Computed properties of K5LiSe3 (P-62m)

K5LiSe3 was modelled from K5AgSe3 (P-62m; itself a randomly generated crystal) by replacing Ag by Li.

GPAW relaxed the cell in PBEsol, with GPAW's PBE PAW data sets, plane waves to 550 eV, Gaussian smearing of 0.02 eV. That geometry also served for the hybrid HSE06 (VASP). A copy was also relaxed with the machine-learned potential SevenNet-l3i5.

Computing times, on virtual CPUs of a shared server
Method | k-points | One run
PBEsol (GPAW) | 3×3×5 | 2 min on 2 CPUs
HSE06 (VASP) | 2×2×3 | not given
SevenNet-l3i5 | n/a | under 1 s on 1 CPU
One run is the wall time to compute the 9-atom cell from scratch, at fixed geometry with those k-points, plus any analysis of its bands, orbitals and charges, which differs between methods.

A machine-learned potential finds that this structure, once disturbed, distorts and gains at least 80 meV per atom.

The crystal is hexagonal (P-62m). Its primitive cell in extended XYZ format, in Å:
9
Lattice="8.671 0 0 -4.3355 7.5093 0 0 0 4.7537" pbc="T T T"
K 2.364 0 2.377
K 4.335 2.503 0
K 3.153 5.462 2.377
K -1.182 2.047 2.377
K 0 5.006 0
Se -3.096 5.362 0
Se 1.239 2.147 0
Se 6.192 0 0
Li 0 0 0

At 0 K, PBEsol finds no imaginary vibration at the zone centre, though SevenNet-l3i5 finds almost no stiffness against one strain.

Band gap (eV): PBEsol gives 1.41, HSE06 gives 2.29
Formation energy (eV/atom): PBEsol gives −0.986, SevenNet-l3i5 gives −1.032
Volume per atom (Å³): PBEsol gives 34.39, SevenNet-l3i5 gives 35.38
Harmonic-mean electron mass (m_e): PBEsol gives 0.287
Highest TO phonon at Γ (cm⁻¹): PBEsol gives 396, SevenNet-l3i5 gives 385

In PBEsol the gap is nearly direct; the valence edge is mainly Se p.